Relaxed surfaces of AlGa3In8As12 (P1)

Miller indices refer to the conventional cell with roughly a = 7.3 Å, b = 12.6 Å, c = 7.3 Å, alpha = 90.0°, beta = 109.5°, gamma = 90.0°. A slab's termination, or an adsorbate's site, needn't be the most stable one. Unless it was free, the lattice is the bulk crystal's, which may come from another functional.

A (010) slab (1 Al, 12 As, 3 Ga and 8 In atoms), relaxed in r2SCAN with the first 8 atoms held:
24
Lattice="7.2823 0 0 -2.4102 6.8821 0 0 0 25.1068" pbc="T T F"
Ga 3.648 0 11.54
As 3.627 2.462 11.488
In 6.075 3.443 11.486
As -1.118 6.092 11.613
As 2.525 6.089 13.495
Al 0.007 0.003 13.567
As -0.015 2.461 13.62
In 2.431 3.44 13.621
As 3.621 2.749 6.972
As -1.383 5.996 7.033
In 3.308 0.242 7.703
Ga 5.729 3.678 7.735
As -0.027 2.602 9.271
In 2.473 3.424 9.279
In -2.37 6.843 9.361
As 2.408 6.039 9.54
As -1.238 6.041 15.564
In 1.269 6.839 15.748
As 3.617 2.599 15.834
In -1.165 3.428 15.829
In 6.948 0.244 17.406
Ga 2.093 3.674 17.373
As -0.017 2.751 18.136
As 2.26 5.992 18.075

A (101) slab (3 Al, 36 As, 9 Ga and 24 In atoms), relaxed in r2SCAN with the first 24 atoms held:
72
Lattice="11.8873 0 0 -0.002 12.6563 0 0 0 25.0917" pbc="T T F"
As 10.362 7.394 11.386
As 4.417 11.589 11.386
Al 0.01 1.011 11.501
In 5.961 1.066 11.491
As 10.495 3.03 11.486
As 4.546 3.293 11.486
In 0.013 5.261 11.491
Ga 5.948 5.316 11.502
In 5.953 9.443 11.491
In 0.008 9.539 11.491
As 4.441 7.271 11.597
As 10.388 11.713 11.599
As 1.451 1.064 13.493
As 7.393 5.258 13.494
In 8.929 3.114 13.596
In 2.986 3.21 13.602
Ga 2.979 7.336 13.61
In 8.932 7.393 13.599
As 1.577 9.359 13.594
As 7.52 9.621 13.595
In 2.99 11.586 13.603
Ga 8.925 11.641 13.607
As 7.418 0.939 13.706
As 1.472 5.381 13.705
As 4.269 7.378 6.933
As 10.21 11.602 6.938
As 4.384 3.031 6.993
As 10.325 3.298 6.997
As 10.178 7.237 7.198
As 4.237 11.738 7.196
In 11.527 1.07 7.695
In 5.583 5.255 7.693
In 5.542 9.519 7.701
In 11.485 9.461 7.706
Al 5.512 1.057 7.806
Ga 11.459 5.268 7.805
As 7.425 1.069 9.284
In 3.033 3.107 9.286
In 8.976 3.217 9.296
As 1.481 5.255 9.291
Ga 8.951 7.342 9.343
In 3.043 7.39 9.302
Ga 3.011 11.639 9.336
In 8.987 11.59 9.308
As 7.545 9.376 9.37
As 1.603 9.606 9.371
As 1.51 0.946 9.528
As 7.453 5.376 9.527
As 4.445 7.388 15.584
As 10.393 11.592 15.582
As 4.585 3.047 15.714
As 10.529 3.276 15.71
Al 6.004 1.024 15.792
In 0.069 1.053 15.762
Ga 0.058 5.303 15.791
In 6.005 5.272 15.76
As 10.448 7.288 15.783
In 0.071 9.474 15.796
In 6.01 9.506 15.794
As 4.506 11.697 15.786
Ga 8.562 7.342 17.316
Ga 2.62 11.632 17.317
In 2.583 3.109 17.384
In 8.525 3.22 17.375
In 2.549 7.428 17.375
In 8.49 11.548 17.363
As 7.168 1.06 17.968
As 1.21 5.263 17.979
As 1.373 0.903 18.076
As 7.31 5.42 18.076
As 7.363 9.306 18.085
As 1.42 9.671 18.09

A (33-1) slab (5 Al, 60 As, 15 Ga and 40 In atoms), relaxed in r2SCAN with the first 24 atoms held:
120
Lattice="14.6082 0 0 0.0369 20.6191 0 0 0 22.9766" pbc="T T F"
As 1.009 2.613 11.383
As 8.313 2.612 11.382
As 3.467 19.644 11.412
As 10.772 19.645 11.406
In 5.806 3.425 11.492
In 13.11 3.427 11.49
In 3.358 6.861 11.504
In 10.658 6.86 11.502
In 0.899 10.299 11.526
In 8.204 10.296 11.524
As 0.798 12.926 11.511
As 8.104 12.923 11.513
Ga 5.776 13.721 11.521
Al 13.081 13.724 11.517
As 5.705 16.208 11.521
As 13.006 16.209 11.522
Ga 3.424 17.157 11.478
Ga 10.726 17.161 11.478
In 0.999 20.604 11.475
In 8.305 20.605 11.477
As 5.863 6.058 11.582
As 13.167 6.059 11.582
As 3.413 9.494 11.595
As 10.718 9.494 11.593
As 6.053 16.383 6.925
As 13.36 16.386 6.929
As 5.741 6.151 7.034
As 13.049 6.152 7.028
As 1.204 12.771 7.011
As 8.504 12.771 7.01
As 1.111 2.795 7.121
As 8.418 2.796 7.122
As 3.399 9.389 7.113
As 10.702 9.392 7.116
As 10.927 19.948 7.134
As 3.632 19.952 7.124
In 6.232 13.893 7.675
In 13.538 13.893 7.674
In 3.784 17.412 7.703
In 11.093 17.413 7.713
In 1.243 0.271 7.754
In 8.546 0.275 7.763
In 6.031 3.658 7.755
In 13.334 3.664 7.752
Ga 3.643 7.067 7.819
Al 10.954 7.07 7.82
Ga 1.336 10.474 7.785
Ga 8.64 10.475 7.782
Ga 2.131 3.384 9.294
Ga 9.435 3.386 9.296
As 2.179 5.874 9.337
As 9.485 5.874 9.327
In 7 6.812 9.285
In 14.301 6.809 9.28
As 7.077 9.437 9.302
As 14.385 9.435 9.304
In 4.573 10.271 9.331
In 11.881 10.271 9.328
In 2.138 13.697 9.334
In 9.442 13.695 9.333
In 6.969 17.12 9.325
In 14.277 17.124 9.329
Ga 4.537 20.573 9.34
Al 11.846 20.577 9.334
As 4.427 2.448 9.431
As 11.731 2.449 9.429
As 6.881 19.77 9.395
As 14.185 19.774 9.392
As 4.642 12.897 9.491
As 11.949 12.897 9.491
As 2.194 16.342 9.48
As 9.496 16.34 9.481
As 4.63 12.747 13.497
As 11.937 12.75 13.49
As 2.209 16.334 13.477
As 9.513 16.335 13.477
As 2.003 6.07 13.633
As 9.305 6.066 13.63
As 6.893 9.325 13.627
As 14.193 9.32 13.627
As 4.573 2.609 13.678
As 11.875 2.607 13.675
In 2.067 3.443 13.69
In 9.368 3.44 13.688
Ga 6.962 6.835 13.68
Al 14.27 6.831 13.678
Ga 4.586 10.255 13.661
Ga 11.889 10.26 13.662
In 2.154 13.692 13.678
In 9.46 13.694 13.68
In 6.996 17.118 13.697
In 14.3 17.119 13.693
As 7.047 19.766 13.657
As 14.352 19.765 13.663
In 4.537 20.599 13.691
In 11.84 20.595 13.684
Al 1.189 0.259 15.21
Ga 8.489 0.252 15.214
Ga 6.162 3.623 15.18
Ga 13.467 3.626 15.174
In 3.778 7.1 15.245
In 11.078 7.108 15.234
In 1.266 10.502 15.26
In 8.572 10.505 15.263
In 6.122 13.945 15.289
In 13.425 13.945 15.289
In 3.67 17.481 15.312
In 10.976 17.48 15.309
As 6.067 5.972 15.819
As 13.359 5.969 15.806
As 0.908 2.57 15.916
As 8.214 2.564 15.92
As 3.655 9.632 15.863
As 10.959 9.635 15.866
As 1.122 12.986 16.033
As 8.427 12.989 16.033
As 3.342 19.981 15.991
As 10.645 19.982 15.989
As 5.949 16.436 16.053
As 13.256 16.438 16.051

A (-331) slab (5 Al, 60 As, 15 Ga and 40 In atoms), relaxed in r2SCAN with the first 24 atoms held:
120
Lattice="14.6051 0 0 -0.034 20.6191 0 0 0 22.9813" pbc="T T F"
As 0.831 2.478 11.413
As 8.136 2.477 11.416
As 3.255 6.068 11.383
As 10.557 6.065 11.386
In 3.299 3.441 11.483
In 10.603 3.438 11.482
In 5.762 6.877 11.497
In 13.064 6.876 11.493
In 0.91 10.315 11.507
In 8.211 10.313 11.509
In 3.368 13.746 11.527
In 10.669 13.748 11.53
As 3.464 16.375 11.518
As 10.767 16.374 11.517
Ga 5.792 17.172 11.526
Ga 13.093 17.177 11.524
As 5.864 19.66 11.526
As 13.172 19.661 11.524
Al 0.846 20.612 11.48
Ga 8.144 20.609 11.482
As 5.704 9.51 11.586
As 13.008 9.51 11.587
As 0.852 12.947 11.598
As 8.155 12.946 11.599
As 5.515 19.835 6.929
As 12.813 19.835 6.929
As 5.824 9.606 7.04
As 13.128 9.606 7.034
As 3.06 16.232 7.016
As 10.363 16.222 7.015
As 0.666 2.787 7.131
As 7.972 2.786 7.131
As 3.157 6.243 7.133
As 10.455 6.247 7.123
As 0.866 12.848 7.112
As 8.17 12.841 7.12
In 0.512 0.246 7.705
In 7.817 0.246 7.707
In 5.334 17.345 7.675
In 12.636 17.344 7.677
In 3.017 3.725 7.767
In 10.326 3.723 7.758
In 5.534 7.115 7.766
In 12.839 7.114 7.758
Ga 0.618 10.531 7.814
Ga 7.922 10.519 7.824
Al 2.928 13.933 7.792
Ga 10.234 13.925 7.791
Ga 7.064 3.406 9.345
Ga 14.363 3.412 9.344
Al 2.136 6.844 9.296
Ga 9.436 6.835 9.297
As 2.079 9.331 9.334
As 9.387 9.326 9.341
In 4.564 10.266 9.292
In 11.872 10.262 9.288
As 4.493 12.892 9.3
As 11.796 12.888 9.309
In 6.996 13.726 9.337
In 14.3 13.725 9.33
In 2.127 17.151 9.337
In 9.432 17.15 9.339
In 4.597 20.571 9.328
In 11.901 20.572 9.332
As 4.72 2.602 9.4
As 12.023 2.603 9.398
As 7.14 5.899 9.436
As 14.447 5.904 9.432
As 6.926 16.351 9.494
As 14.227 16.351 9.494
As 2.068 19.797 9.484
As 9.374 19.795 9.483
As 6.938 16.198 13.501
As 14.24 16.199 13.498
As 2.055 19.791 13.477
As 9.359 19.785 13.48
As 2.261 9.518 13.637
As 9.561 9.52 13.638
As 4.678 12.775 13.628
As 11.983 12.775 13.63
As 4.555 2.599 13.662
As 11.858 2.598 13.664
In 7.066 3.43 13.694
In 14.367 3.432 13.69
As 6.998 6.06 13.682
As 14.302 6.061 13.686
In 2.205 6.892 13.689
In 9.504 6.895 13.696
Ga 4.605 10.285 13.684
Ga 11.903 10.286 13.685
Ga 6.983 13.708 13.665
Al 14.286 13.711 13.664
In 9.414 17.145 13.684
In 2.11 17.151 13.684
In 4.573 20.57 13.702
In 11.875 20.568 13.697
Ga 3.079 3.706 15.219
Ga 10.381 3.707 15.223
Ga 5.408 7.077 15.184
Al 12.708 7.081 15.176
In 0.485 10.556 15.244
In 0.629 0.315 15.315
In 7.932 0.312 15.314
In 7.792 10.554 15.253
In 2.995 13.959 15.257
In 10.3 13.953 15.264
In 5.447 17.396 15.294
In 12.751 17.397 15.293
As 5.502 9.425 15.823
As 12.805 9.428 15.82
As 3.355 6.019 15.922
As 10.658 6.017 15.921
As 0.615 13.082 15.861
As 7.911 13.086 15.871
As 0.96 2.818 15.995
As 8.264 2.813 15.997
As 3.141 16.441 16.038
As 10.447 16.437 16.036
As 5.619 19.887 16.057
As 12.921 19.887 16.056
